Relaxed structures: Fm-3m KCl(100) on Fm-3m PbS(100)

1 cell of KCl(100) on 1 of PbS(100), with [01-1] along [011]; the film is strained by −4.7% and −4.7% in the plane and +0.8% along its normal. The learned potential PET-MAD placed the film on the substrate, for up to three pairs of terminations. DFT then relaxed up to 6 Å on each side of the interface, with the rest of the substrate held and the rest of the film rigid, and the same atoms of each slab alone.

The interface (6 Cl, 6 K, 8 Pb and 8 S atoms), relaxed in r2SCAN+rVV10:
28
Lattice="4.2033 0 0 0 4.2033 0 0 0 53.76" pbc="T T F"
Pb 2.106 2.104 7.031
S 0.006 0.008 7.078
S 2.107 2.099 9.809
Pb 0.003 4.201 9.852
S 0 0 12.961
Pb 2.102 2.102 12.961
Pb 0 0 15.934
S 2.102 2.102 15.934
S 0 0 18.906
Pb 2.102 2.102 18.906
Pb 0 0 21.878
S 2.102 2.102 21.878
Pb 2.108 2.094 24.91
S 0.009 4.193 24.939
S 2.113 2.091 27.771
Pb 0.001 4.197 27.771
K 2.106 2.087 30.97
Cl 0.004 4.189 31.023
Cl 2.116 2.069 34.148
K 0.015 4.171 34.143
K 2.115 2.066 37.29
Cl 0.013 4.167 37.29
Cl 2.115 2.066 40.436
K 0.013 4.167 40.436
K 2.122 2.07 43.587
Cl 0.019 4.172 43.586
Cl 2.115 2.068 46.738
K 0.014 4.17 46.715

The strained slab of Fm-3m KCl(100) alone (6 Cl and 6 K atoms), relaxed in r2SCAN+rVV10:
12
Lattice="4.2033 0 0 0 4.2033 0 0 0 28.8" pbc="T T F"
K 2.116 2.063 6.537
Cl 0.014 4.165 6.527
Cl 2.115 2.062 9.676
K 0.014 4.164 9.678
K 2.116 2.062 12.825
Cl 0.014 4.164 12.825
Cl 2.116 2.062 15.971
K 0.014 4.164 15.971
K 2.122 2.067 19.121
Cl 0.019 4.168 19.121
K 0.014 4.166 22.249
Cl 2.115 2.064 22.273
